Relaxed structures: Fm-3m La(100) on R-3c Al2O3(11-23)

3 cells of La(100) on 1 of Al2O3(11-23), with [001] along [01-1-1]; the film is strained by +1.7% and −3.8% in the plane and +2.6% along its normal. The learned potential PET-MAD placed the film on the substrate, for up to three pairs of terminations. DFT then relaxed up to 6 Å on each side of the interface, with the rest of the substrate held and the rest of the film rigid, and the same atoms of each slab alone.

The interface (Al32La15O48), relaxed in r2SCAN+rVV10:
95
Lattice="5.1145 0 0 2.2049 7.9246 0 0 0 43.2" pbc="T T F"
Al 4.416 0.337 7.53
O 2.74 0.616 7.54
O 3.431 3.357 7.7
O 4.097 5.739 7.725
O 6.19 3.881 7.811
Al 2.481 4.957 7.885
O 0.41 1.463 8.038
Al 2.046 2.3 8.025
O 6.714 6.601 7.957
Al 4.71 4.222 8.716
Al 4.776 6.993 8.738
O 2.776 4.918 9.709
O 3.492 7.645 9.846
Al 5.369 1.388 9.898
O 2.008 2.165 9.867
O 3.901 0.231 9.971
O 5.398 5.72 10.012
Al 2.025 6.515 10.091
O 4.568 3.009 10.185
Al 2.791 3.528 10.854
Al 2.469 0.737 11.082
O 0.639 1.24 11.747
O 1.324 4.016 11.905
Al 5.324 5.634 11.906
O 1.999 6.443 11.905
O 3.206 2.07 12.139
Al 4.996 2.879 12.138
O 3.881 4.497 12.139
O 4.556 7.27 12.308
Al 2.766 7.768 12.946
Al 2.439 5.013 13.178
O 5.763 5.512 13.816
O 4.234 0.361 13.986
Al 3.119 1.978 13.986
O 4.909 2.788 13.986
O 1.676 0.841 14.22
O 3.206 6.339 14.22
Al 4.996 7.148 14.219
O 2.351 3.615 14.389
Al 5.676 4.113 15.027
Al 5.348 1.358 15.259
O 3.558 1.856 15.897
O 4.234 4.63 16.066
Al 3.119 6.247 16.067
O 4.909 7.057 16.066
O 1.001 2.683 16.3
Al 2.791 3.492 16.299
O 1.676 5.11 16.3
O 2.352 7.884 16.469
Al 3.471 0.457 17.107
Al 5.348 5.627 17.34
O 3.558 6.125 17.978
O 2.029 0.974 18.147
Al 0.914 2.592 18.148
O 2.704 3.401 18.147
O 4.589 1.454 18.379
O 6.123 6.945 18.38
Al 2.795 7.762 18.394
O 5.266 4.23 18.555
Al 3.468 4.732 19.195
Al 3.139 1.955 19.413
O 1.358 2.467 20.092
Al 6.053 6.846 20.22
O 2.707 7.675 20.245
O 2.035 5.231 20.256
O 3.909 3.278 20.439
Al 5.699 4.106 20.47
O 4.585 5.728 20.47
O 3.074 0.559 20.613
Al 1.261 1.093 21.324
Al 3.185 6.256 21.574
Al 3.871 3.167 22.243
O 6.496 6.699 22.164
O 5.5 4.031 22.308
O 4.92 1.531 22.396
Al 3.48 0.395 22.493
O 2.499 2.031 22.626
O 3.948 7.602 22.558
O 3.044 4.792 22.809
Al 6.393 5.214 23.277
La 1.155 1.358 24.495
La 3.73 4.754 25.306
La 6.131 7.165 26.053
La 3.689 2.01 27.762
La 6.199 4.286 27.757
La 3.496 6.977 28.185
La 1.215 1.802 30.618
La 3.655 4.443 30.618
La 6.095 7.085 30.618
La 3.767 1.791 33.41
La 6.206 4.433 33.41
La 3.532 7.074 33.41
La 1.201 1.791 35.798
La 3.641 4.433 35.798
La 6.081 7.074 35.798

The strained slab of Fm-3m La(100) alone (La15), relaxed in r2SCAN+rVV10:
15
Lattice="5.1145 0 0 2.2049 7.9246 0 0 0 24" pbc="T T F"
La 1.22 1.815 7.016
La 3.66 4.456 7.016
La 6.1 7.098 7.016
La 3.778 1.814 9.41
La 6.218 4.455 9.41
La 3.543 7.097 9.41
La 1.22 1.816 11.993
La 3.66 4.457 11.993
La 6.1 7.099 11.993
La 3.771 1.805 14.784
La 6.211 4.447 14.784
La 3.537 7.088 14.784
La 1.206 1.805 17.173
La 3.646 4.447 17.173
La 6.086 7.088 17.173
